Relaxed structures: amorphous Hf0.8Ho0.2O1.9 on GaN

The learned potential PET-MAD made the insulator by melting and quenching. DFT then relaxed each cell, the stacks only partly.

A periodic stack with two interfaces, and hydrogen caps where the channel is cut (Ga120H18Hf32Ho8N120O85), relaxed in r2SCAN:
383
Lattice="9.5674 5.5237 0 -9.5674 5.5237 0 0 0 47.2365" pbc="T T T"
Ga -1.583 2.708 0.044
Ga 1.644 2.691 0.034
Ga 0.008 5.497 0.045
Ga 3.237 5.517 0.042
Ga 0.029 10.982 0.07
N 0.033 1.797 0.634
N -4.742 4.574 0.616
N 1.615 4.555 0.627
N -6.338 7.314 0.634
N -3.153 7.31 0.634
N 0.031 7.334 0.647
N 6.392 7.3 0.65
N 3.236 7.367 0.619
N -1.588 10.076 0.636
N -1.564 4.551 0.658
N 4.799 4.568 0.658
N 1.627 10.088 0.663
Ga 0.004 1.838 2.597
Ga -4.777 4.6 2.572
Ga -1.594 4.598 2.599
Ga 1.597 4.597 2.591
Ga 4.789 4.599 2.593
Ga -6.368 7.357 2.586
Ga -3.184 7.357 2.581
Ga 0.004 7.366 2.593
Ga 3.197 7.372 2.577
Ga 6.373 7.354 2.588
Ga -1.6 10.12 2.588
Ga 1.602 10.121 2.597
N 0 0 3.237
N -4.784 2.762 3.237
N -1.595 2.762 3.237
N 1.595 2.762 3.237
N 4.784 2.762 3.237
N -6.378 5.524 3.237
N -3.189 5.524 3.237
N 0 5.524 3.237
N 3.189 5.524 3.237
N 6.378 5.524 3.237
N -1.595 8.286 3.237
N 1.595 8.286 3.237
Ga 0 0 5.194
Ga -4.784 2.762 5.194
Ga -1.595 2.762 5.194
Ga 1.595 2.762 5.194
Ga 4.784 2.762 5.194
Ga -6.378 5.524 5.194
Ga -3.189 5.524 5.194
Ga 0 5.524 5.194
Ga 3.189 5.524 5.194
Ga 6.378 5.524 5.194
Ga -1.595 8.286 5.194
Ga 1.595 8.286 5.194
N -3.189 1.841 5.834
N 0 1.841 5.834
N 3.189 1.841 5.834
N -7.973 4.603 5.834
N -4.784 4.603 5.834
N -1.595 4.603 5.834
N 1.595 4.603 5.834
N 4.784 4.603 5.834
N 7.973 4.603 5.834
N -3.189 7.365 5.834
N 0 7.365 5.834
N 3.189 7.365 5.834
Ga -3.189 1.841 7.791
Ga 0 1.841 7.791
Ga 3.189 1.841 7.791
Ga -7.973 4.603 7.791
Ga -4.784 4.603 7.791
Ga -1.595 4.603 7.791
Ga 1.595 4.603 7.791
Ga 4.784 4.603 7.791
Ga 7.973 4.603 7.791
Ga -3.189 7.365 7.791
Ga 0 7.365 7.791
Ga 3.189 7.365 7.791
N 0 0 8.432
N -4.784 2.762 8.432
N -1.595 2.762 8.432
N 1.595 2.762 8.432
N 4.784 2.762 8.432
N -6.378 5.524 8.432
N -3.189 5.524 8.432
N 0 5.524 8.432
N 3.189 5.524 8.432
N 6.378 5.524 8.432
N -1.595 8.286 8.432
N 1.595 8.286 8.432
Ga 0 0 10.389
Ga -4.784 2.762 10.389
Ga -1.595 2.762 10.389
Ga 1.595 2.762 10.389
Ga 4.784 2.762 10.389
Ga -6.378 5.524 10.389
Ga -3.189 5.524 10.389
Ga 0 5.524 10.389
Ga 3.189 5.524 10.389
Ga 6.378 5.524 10.389
Ga -1.595 8.286 10.389
Ga 1.595 8.286 10.389
N -3.189 1.841 11.029
N 0 1.841 11.029
N 3.189 1.841 11.029
N -7.973 4.603 11.029
N -4.784 4.603 11.029
N -1.595 4.603 11.029
N 1.595 4.603 11.029
N 4.784 4.603 11.029
N 7.973 4.603 11.029
N -3.189 7.365 11.029
N 0 7.365 11.029
N 3.189 7.365 11.029
H -3.189 1.841 12.049
H 0 1.841 12.049
H 3.189 1.841 12.049
H -7.973 4.603 12.049
H -1.595 4.603 12.049
H 4.784 4.603 12.049
H -3.189 7.365 12.049
H 0 7.365 12.049
H 3.189 7.365 12.049
H -3.189 1.841 16.009
H 0 1.841 16.009
H 3.189 1.841 16.009
H -7.973 4.603 16.009
H -1.595 4.603 16.009
H 4.784 4.603 16.009
H -3.189 7.365 16.009
H 0 7.365 16.009
H 3.189 7.365 16.009
N -3.189 1.841 17.029
N 0 1.841 17.029
N 3.189 1.841 17.029
N -7.973 4.603 17.029
N -4.784 4.603 17.029
N -1.595 4.603 17.029
N 1.595 4.603 17.029
N 4.784 4.603 17.029
N 7.973 4.603 17.029
N -3.189 7.365 17.029
N 0 7.365 17.029
N 3.189 7.365 17.029
Ga 0 0 17.669
Ga -4.784 2.762 17.669
Ga -1.595 2.762 17.669
Ga 1.595 2.762 17.669
Ga 4.784 2.762 17.669
Ga -6.378 5.524 17.669
Ga -3.189 5.524 17.669
Ga 0 5.524 17.669
Ga 3.189 5.524 17.669
Ga 6.378 5.524 17.669
Ga -1.595 8.286 17.669
Ga 1.595 8.286 17.669
N 0 0 19.626
N -4.784 2.762 19.626
N -1.595 2.762 19.626
N 1.595 2.762 19.626
N 4.784 2.762 19.626
N -6.378 5.524 19.626
N -3.189 5.524 19.626
N 0 5.524 19.626
N 3.189 5.524 19.626
N 6.378 5.524 19.626
N -1.595 8.286 19.626
N 1.595 8.286 19.626
Ga -3.189 1.841 20.266
Ga 0 1.841 20.266
Ga 3.189 1.841 20.266
Ga -7.973 4.603 20.266
Ga -4.784 4.603 20.266
Ga -1.595 4.603 20.266
Ga 1.595 4.603 20.266
Ga 4.784 4.603 20.266
Ga 7.973 4.603 20.266
Ga -3.189 7.365 20.266
Ga 0 7.365 20.266
Ga 3.189 7.365 20.266
N -3.189 1.841 22.223
N 0 1.841 22.223
N 3.189 1.841 22.223
N -7.973 4.603 22.223
N -4.784 4.603 22.223
N -1.595 4.603 22.223
N 1.595 4.603 22.223
N 4.784 4.603 22.223
N 7.973 4.603 22.223
N -3.189 7.365 22.223
N 0 7.365 22.223
N 3.189 7.365 22.223
Ga 0 0 22.863
Ga -4.784 2.762 22.863
Ga -1.595 2.762 22.863
Ga 1.595 2.762 22.863
Ga 4.784 2.762 22.863
Ga -6.378 5.524 22.863
Ga -3.189 5.524 22.863
Ga 0 5.524 22.863
Ga 3.189 5.524 22.863
Ga 6.378 5.524 22.863
Ga -1.595 8.286 22.863
Ga 1.595 8.286 22.863
N 0 0 24.82
N -4.784 2.762 24.82
N -1.595 2.762 24.82
N 1.595 2.762 24.82
N 4.784 2.762 24.82
N -6.378 5.524 24.82
N -3.189 5.524 24.82
N 0 5.524 24.82
N 3.189 5.524 24.82
N 6.378 5.524 24.82
N -1.595 8.286 24.82
N 1.595 8.286 24.82
Ga 3.187 1.851 25.441
Ga -4.786 4.608 25.435
Ga -3.185 1.847 25.497
Ga -0.014 1.849 25.491
Ga -1.598 4.598 25.475
Ga 1.596 4.604 25.482
Ga 4.784 4.612 25.464
Ga 7.97 4.612 25.47
Ga -3.189 7.372 25.455
Ga -0.001 7.373 25.469
Ga 3.187 7.371 25.466
Ga 1.576 10.124 25.465
N -0.061 1.888 27.448
N 3.158 1.876 27.374
N -1.629 4.633 27.426
N 4.764 4.644 27.401
N 7.939 4.643 27.413
N -4.819 4.653 27.368
N -3.2 7.407 27.396
N -0.015 7.403 27.424
N 3.179 7.403 27.412
N 1.52 10.142 27.418
N -3.209 1.884 27.472
N 1.58 4.625 27.463
Ga -6.441 5.554 27.93
Ga -4.804 2.832 28.03
Ga 4.745 2.79 28.024
Ga -3.232 5.576 27.991
Ga -0.035 5.565 28.031
Ga 3.196 5.562 28.048
Ga -1.609 8.328 28.033
Ga -0.067 0.041 28.091
Ga 1.566 2.754 28.051
Ga 6.344 5.556 28.088
Ga 1.585 8.308 28.087
Ga -1.639 2.823 28.194
O 4.834 2.876 29.825
O -6.574 5.582 29.768
O -0.117 0.226 29.948
O 1.572 2.631 29.911
O -5.001 3.099 29.871
O -3.365 5.526 29.853
O 6.394 5.469 29.939
O -0.126 5.555 29.883
O 3.177 5.7 29.915
O 1.652 8.163 29.93
O -1.613 8.47 29.9
O -1.787 3.01 30.05
Hf -3.256 9.163 30.831
Hf -5.045 4.978 30.931
Hf 1.428 0.893 31.021
Ho 1.606 4.529 31.011
Hf 3.321 7.397 31.017
Hf -1.703 4.948 31.054
Ho -1.801 1.189 31.44
Ho 0.045 8.138 31.39
O -5.918 3.658 32.142
O -1.556 6.723 32.054
O -0.247 4.243 32.22
O -6.319 6.19 32.236
O 1.011 9.991 32.237
O 1.721 6.74 32.251
O 0.177 1.631 32.37
O -3.453 4.588 32.397
O 7.186 4.772 32.365
O 4.552 6.76 32.535
O -4.175 8.412 32.569
O 2.301 3.403 32.7
O -2.518 2.08 33.394
Hf -4.411 2.89 33.465
Hf 3.726 2.255 33.579
Hf -7.37 4.84 33.748
Hf 0.445 3.264 33.836
Hf 6.183 4.266 34.046
Ho -2.54 6.233 33.983
Hf 1.998 6.798 34.351
O 2.957 8.616 34.38
O 2.102 1.442 34.525
O -4.706 6.255 34.599
O -2.222 8.398 34.578
O -1.126 4.527 34.753
O 4.307 3.73 34.918
O 1.515 4.751 34.868
O 0.258 7.262 35.085
O 0.819 10.312 35.178
O -0.227 2.105 35.407
O -4.037 2.693 35.401
O 7.165 5.392 35.404
Hf -2.177 1.827 35.494
O 3.362 6.391 35.732
Ho -0.762 9.17 36.059
O -2.462 6.269 36.197
Hf 1.335 0.989 36.439
Hf 2.981 4.492 36.414
Hf -0.592 5.632 36.401
Hf -4.544 6.087 36.688
O -6.502 5.707 36.767
O 1.855 2.853 37.25
Ho 4.655 7.427 37.345
O -2.609 1.808 37.519
O 1.39 5.527 37.522
O -4.095 4.396 37.62
O 9.38 5.594 37.573
O -0.417 7.662 37.604
O 4.383 5.131 37.692
O -4.573 7.804 37.662
O -1.065 4.515 37.98
O 2.876 8.051 38.425
Hf 1.095 7.187 38.714
Hf 8.006 6.1 38.912
Hf 5.012 3.666 39.018
Hf -2.797 3.934 39.049
Ho 0.879 3.839 39.074
O 6.751 4.623 39.078
O -4.295 2.584 39.636
O -1.288 2.647 39.745
O 3.167 4.179 39.844
O 0.744 5.771 40.166
O -3.055 5.31 40.421
Hf 3.481 8.684 40.356
O 1.377 8.23 40.462
O -5.862 5.021 40.686
O 8.899 5.874 40.683
O -4.77 7.869 40.672
O 1.185 2.802 41.049
Hf -0.587 2.027 41.58
Hf 3.192 3.309 41.646
Hf -4.424 6.056 41.63
Hf 1.392 6.704 41.819
O 3.169 7.645 42.167
O 1.929 4.887 42.709
O 4.601 4.133 42.838
O -6.31 7.059 42.751
O -2.356 1.98 42.889
O -4.472 4.44 43.044
O -3.103 7.219 43.107
O 0.031 7.34 43.12
O -1.473 4.628 43.151
O 1.606 10.084 43.294
O 0.169 1.45 43.381
O -1.622 9.969 43.403
Hf 6.02 3.565 44.011
Hf -2.949 3.601 44.083
Hf -1.584 6.33 44.113
Hf -7.578 6.418 44.089
Ho 3.373 8.93 44.057
Hf 0.087 9.137 44.2
Hf 7.972 6.285 44.33
Hf 1.68 4.574 44.64
O -4.526 2.878 45.343
O 1.753 2.68 45.354
O -2.802 5.296 45.391
O 6.464 5.313 45.354
O -6.445 5.38 45.384
O 0.08 5.465 45.401
O -1.445 8.092 45.361
O -4.57 8.304 45.44
O 1.584 8.351 45.383
O 0.005 10.898 45.434
O -1.721 2.481 45.456
O 3.085 5.525 45.457
Ga -4.714 2.733 47.181
Ga -6.343 5.47 47.216
Ga -3.148 5.478 47.214
Ga 6.371 5.462 47.205
Ga -4.749 8.25 47.22
Ga -1.574 8.233 47.231
Ga 1.625 8.251 47.221

A periodic stack with two interfaces, and hydrogen caps where the channel is cut (Ga120H18Hf32Ho8N120O85), relaxed in r2SCAN:
383
Lattice="9.5674 5.5237 0 -9.5674 5.5237 0 0 0 46.8184" pbc="T T T"
Ga -1.538 2.781 -0.003
Ga 4.795 2.816 0.013
Ga -6.329 5.508 0.006
Ga 6.36 5.536 0.04
Ga 1.65 8.351 0.007
Ga 3.159 5.574 0.109
Ga 4.808 8.253 0.141
N -3.169 7.369 0.538
N 0.037 1.844 0.643
N -1.585 4.62 0.639
N 1.576 4.579 0.613
N 7.973 4.62 0.625
N -7.958 4.671 0.637
N -6.329 7.361 0.641
N 0.036 7.389 0.629
N -3.112 1.835 0.657
N -4.759 4.599 0.677
N 4.772 4.638 0.674
N 3.193 7.385 0.737
Ga -3.182 7.363 2.546
Ga -3.171 1.839 2.606
Ga 0.004 1.839 2.586
Ga -7.972 4.615 2.587
Ga -4.78 4.609 2.608
Ga -1.595 4.606 2.585
Ga 1.584 4.596 2.586
Ga 4.783 4.607 2.617
Ga 7.976 4.604 2.578
Ga -6.373 7.362 2.591
Ga 0.004 7.37 2.576
Ga 3.184 7.371 2.64
N 0 0 3.237
N -4.784 2.762 3.237
N -1.595 2.762 3.237
N 1.595 2.762 3.237
N 4.784 2.762 3.237
N -6.378 5.524 3.237
N -3.189 5.524 3.237
N 0 5.524 3.237
N 3.189 5.524 3.237
N 6.378 5.524 3.237
N -1.595 8.286 3.237
N 1.595 8.286 3.237
Ga 0 0 5.194
Ga -4.784 2.762 5.194
Ga -1.595 2.762 5.194
Ga 1.595 2.762 5.194
Ga 4.784 2.762 5.194
Ga -6.378 5.524 5.194
Ga -3.189 5.524 5.194
Ga 0 5.524 5.194
Ga 3.189 5.524 5.194
Ga 6.378 5.524 5.194
Ga -1.595 8.286 5.194
Ga 1.595 8.286 5.194
N -3.189 1.841 5.835
N 0 1.841 5.835
N 3.189 1.841 5.835
N -7.973 4.603 5.835
N -4.784 4.603 5.835
N -1.595 4.603 5.835
N 1.595 4.603 5.835
N 4.784 4.603 5.835
N 7.973 4.603 5.835
N -3.189 7.365 5.835
N 0 7.365 5.835
N 3.189 7.365 5.835
Ga -3.189 1.841 7.792
Ga 0 1.841 7.792
Ga 3.189 1.841 7.792
Ga -7.973 4.603 7.792
Ga -4.784 4.603 7.792
Ga -1.595 4.603 7.792
Ga 1.595 4.603 7.792
Ga 4.784 4.603 7.792
Ga 7.973 4.603 7.792
Ga -3.189 7.365 7.792
Ga 0 7.365 7.792
Ga 3.189 7.365 7.792
N 0 0 8.432
N -4.784 2.762 8.432
N -1.595 2.762 8.432
N 1.595 2.762 8.432
N 4.784 2.762 8.432
N -6.378 5.524 8.432
N -3.189 5.524 8.432
N 0 5.524 8.432
N 3.189 5.524 8.432
N 6.378 5.524 8.432
N -1.595 8.286 8.432
N 1.595 8.286 8.432
Ga 0 0 10.389
Ga -4.784 2.762 10.389
Ga -1.595 2.762 10.389
Ga 1.595 2.762 10.389
Ga 4.784 2.762 10.389
Ga -6.378 5.524 10.389
Ga -3.189 5.524 10.389
Ga 0 5.524 10.389
Ga 3.189 5.524 10.389
Ga 6.378 5.524 10.389
Ga -1.595 8.286 10.389
Ga 1.595 8.286 10.389
N -3.189 1.841 11.029
N 0 1.841 11.029
N 3.189 1.841 11.029
N -7.973 4.603 11.029
N -4.784 4.603 11.029
N -1.595 4.603 11.029
N 1.595 4.603 11.029
N 4.784 4.603 11.029
N 7.973 4.603 11.029
N -3.189 7.365 11.029
N 0 7.365 11.029
N 3.189 7.365 11.029
H -3.189 1.841 12.049
H 0 1.841 12.049
H 3.189 1.841 12.049
H -7.973 4.603 12.049
H -1.595 4.603 12.049
H 4.784 4.603 12.049
H -3.189 7.365 12.049
H 0 7.365 12.049
H 3.189 7.365 12.049
H -3.189 1.841 16.009
H 0 1.841 16.009
H 3.189 1.841 16.009
H -7.973 4.603 16.009
H -1.595 4.603 16.009
H 4.784 4.603 16.009
H -3.189 7.365 16.009
H 0 7.365 16.009
H 3.189 7.365 16.009
N -3.189 1.841 17.029
N 0 1.841 17.029
N 3.189 1.841 17.029
N -7.973 4.603 17.029
N -4.784 4.603 17.029
N -1.595 4.603 17.029
N 1.595 4.603 17.029
N 4.784 4.603 17.029
N 7.973 4.603 17.029
N -3.189 7.365 17.029
N 0 7.365 17.029
N 3.189 7.365 17.029
Ga 0 0 17.669
Ga -4.784 2.762 17.669
Ga -1.595 2.762 17.669
Ga 1.595 2.762 17.669
Ga 4.784 2.762 17.669
Ga -6.378 5.524 17.669
Ga -3.189 5.524 17.669
Ga 0 5.524 17.669
Ga 3.189 5.524 17.669
Ga 6.378 5.524 17.669
Ga -1.595 8.286 17.669
Ga 1.595 8.286 17.669
N 0 0 19.626
N -4.784 2.762 19.626
N -1.595 2.762 19.626
N 1.595 2.762 19.626
N 4.784 2.762 19.626
N -6.378 5.524 19.626
N -3.189 5.524 19.626
N 0 5.524 19.626
N 3.189 5.524 19.626
N 6.378 5.524 19.626
N -1.595 8.286 19.626
N 1.595 8.286 19.626
Ga -3.189 1.841 20.266
Ga 0 1.841 20.266
Ga 3.189 1.841 20.266
Ga -7.973 4.603 20.266
Ga -4.784 4.603 20.266
Ga -1.595 4.603 20.266
Ga 1.595 4.603 20.266
Ga 4.784 4.603 20.266
Ga 7.973 4.603 20.266
Ga -3.189 7.365 20.266
Ga 0 7.365 20.266
Ga 3.189 7.365 20.266
N -3.189 1.841 22.223
N 0 1.841 22.223
N 3.189 1.841 22.223
N -7.973 4.603 22.223
N -4.784 4.603 22.223
N -1.595 4.603 22.223
N 1.595 4.603 22.223
N 4.784 4.603 22.223
N 7.973 4.603 22.223
N -3.189 7.365 22.223
N 0 7.365 22.223
N 3.189 7.365 22.223
Ga 0 0 22.863
Ga -4.784 2.762 22.863
Ga -1.595 2.762 22.863
Ga 1.595 2.762 22.863
Ga 4.784 2.762 22.863
Ga -6.378 5.524 22.863
Ga -3.189 5.524 22.863
Ga 0 5.524 22.863
Ga 3.189 5.524 22.863
Ga 6.378 5.524 22.863
Ga -1.595 8.286 22.863
Ga 1.595 8.286 22.863
N 0 0 24.82
N -4.784 2.762 24.82
N -1.595 2.762 24.82
N 1.595 2.762 24.82
N 4.784 2.762 24.82
N -6.378 5.524 24.82
N -3.189 5.524 24.82
N 0 5.524 24.82
N 3.189 5.524 24.82
N 6.378 5.524 24.82
N -1.595 8.286 24.82
N 1.595 8.286 24.82
Ga 0.003 1.845 25.461
Ga 3.182 1.844 25.465
Ga -7.977 4.607 25.45
Ga -4.792 4.596 25.464
Ga -1.583 4.605 25.482
Ga 1.583 4.604 25.487
Ga 4.779 4.605 25.451
Ga 7.968 4.604 25.452
Ga 0 7.348 25.48
Ga -3.19 7.365 25.463
Ga 3.185 7.361 25.468
Ga 6.37 7.365 25.479
N -0.019 1.85 27.401
N 3.16 1.846 27.41
N -4.826 4.571 27.402
N -1.585 4.589 27.434
N 1.552 4.594 27.425
N 4.754 4.597 27.379
N 7.939 4.596 27.385
N -0.007 7.318 27.441
N 3.146 7.341 27.423
N -3.192 7.355 27.422
N 1.554 10.14 27.385
N 6.33 7.353 27.461
Ga -1.623 2.748 28.032
Ga 4.758 2.753 28.012
Ga -6.428 5.534 28.034
Ga -3.199 5.496 28.001
Ga 3.156 5.478 28.041
Ga 6.332 5.487 28.041
Ga 9.528 5.543 28.005
Ga -1.581 8.273 28.008
Ga 1.564 8.307 28.005
Ga 1.573 2.759 28.082
Ga 4.715 8.254 28.077
Ga -0.011 5.496 28.213
O 4.817 2.919 29.832
O -3.314 5.252 29.794
O 9.394 5.513 29.843
O -1.544 2.544 29.89
O 1.524 2.859 29.926
O 3.102 5.433 29.875
O 6.343 5.362 29.902
O -6.365 5.505 29.858
O -1.436 8.404 29.872
O 1.466 8.437 29.857
O 4.407 8.272 29.981
O -0.036 5.283 30.075
Hf -4.87 4.616 30.657
Hf -3.146 8.964 30.945
Hf 0.047 9.436 30.922
Hf -0.086 3.502 31.02
Ho 2.746 7.089 31.049
Hf 7.504 6.516 31.176
Ho 3.182 3.634 31.3
O 7.838 4.601 31.905
O -2.776 7.12 31.855
O -0.398 1.597 32.102
O 0.55 7.589 32.235
O -3.236 2.121 32.325
O 5.089 3.393 32.443
O -1.43 4.4 32.36
O -6.294 6.94 32.449
O 1.325 3.332 32.581
O -4.554 4.836 32.629
O 2.943 5.519 32.563
Hf -1.132 6.391 32.67
O 0.941 10.257 32.691
Hf 1.377 1.285 33.011
Hf -4.406 6.996 33.197
Hf -3.023 3.701 33.499
O -1.199 8.035 34.029
O 2.463 7.716 34.12
Hf 0.705 8.751 34.056
O -2.717 5.822 34.15
Hf 2.069 5.704 34.283
O 0.112 5.628 34.386
O 1.307 1.434 34.996
O -1.751 2.976 34.999
O -4.804 7.731 34.964
O -4.348 3.056 35.072
O -7.488 4.418 35.219
O 2.304 4.118 35.424
Ho 0.245 3.321 35.839
Ho -1.619 6.806 35.751
Hf 3.382 8.419 35.883
O 0.26 8.122 36.132
Hf 3.469 2.773 36.306
O 2.538 6.587 36.419
Hf -2.93 2.396 36.567
Hf -7.644 5.7 36.757
O 6.632 5.968 37.006
O -5.717 6.476 37.17
O 1.6 2.271 37.33
O -0.395 5.512 37.336
O -2.679 7.939 37.254
O 4.681 7.712 37.434
O -1.064 2.747 37.59
O -6.666 4.005 37.614
O -3.278 4.126 37.692
Hf 0.93 7.004 37.668
O 4.48 3.519 37.792
O -9.374 5.605 37.768
Ho -1.693 9.844 37.889
Ho 4.729 5.688 38.372
Hf -4.148 7.214 38.446
O -0.176 8.357 38.78
Hf -1.531 4.411 38.858
Hf -4.962 3.635 38.951
Hf 0.306 1.774 39.095
O -2.426 6.193 39.317
O 2.138 7.129 39.341
O 6.429 4.716 39.461
O -5.076 5.627 39.574
O 0.238 3.852 39.707
O 2.212 2.026 39.982
O 5.027 7.402 40.023
O -1.43 1.724 40.1
O 3.693 4.982 40.248
Hf 1.097 8.82 40.232
O -3.043 3.933 40.316
O -6.496 3.784 40.415
O -8.641 5.318 40.395
O -4.124 7.725 40.424
Hf -6.761 5.904 40.91
Hf 5.469 4.084 41.091
Hf -3.358 5.837 41.148
Hf 3.33 6.969 41.247
Ho 1.876 3.832 41.309
Hf -2.851 1.988 41.475
O 1.185 7.764 41.831
O 5.256 5.991 42.21
O -1.845 6.007 42.321
O -5.15 5.861 42.382
O -2.645 9.378 42.392
O 3.92 3.366 42.54
O 1.894 1.404 42.561
O 2.594 5.602 42.576
O 0.062 3.649 42.719
O 3.791 8.245 42.699
O -1.503 1.016 42.769
O -3.072 3.534 42.826
Hf 0.103 1.878 43.742
Hf -1.482 4.689 43.796
Hf -4.824 3.95 43.923
Hf 4.322 4.962 43.874
Ho 1.366 6.965 43.897
Hf -6.106 7.242 43.881
Hf 7.753 4.696 43.957
O -0.221 0.179 44.932
O -3.149 5.123 44.93
O 6.138 5.323 44.949
O -0.142 5.708 44.944
O -1.408 8.592 44.945
O 1.795 2.326 44.967
O -1.122 2.943 44.998
O 4.497 3.098 44.985
O -5.917 5.538 44.965
O 3 5.698 45.089
O 1.881 8.548 45.064
O 4.946 8.091 45.18
Ga -1.538 8.3 46.74
Ga 0.008 0.013 46.792
Ga 1.637 2.728 46.812
Ga -3.188 5.49 46.76
Ga -0.006 5.549 46.811
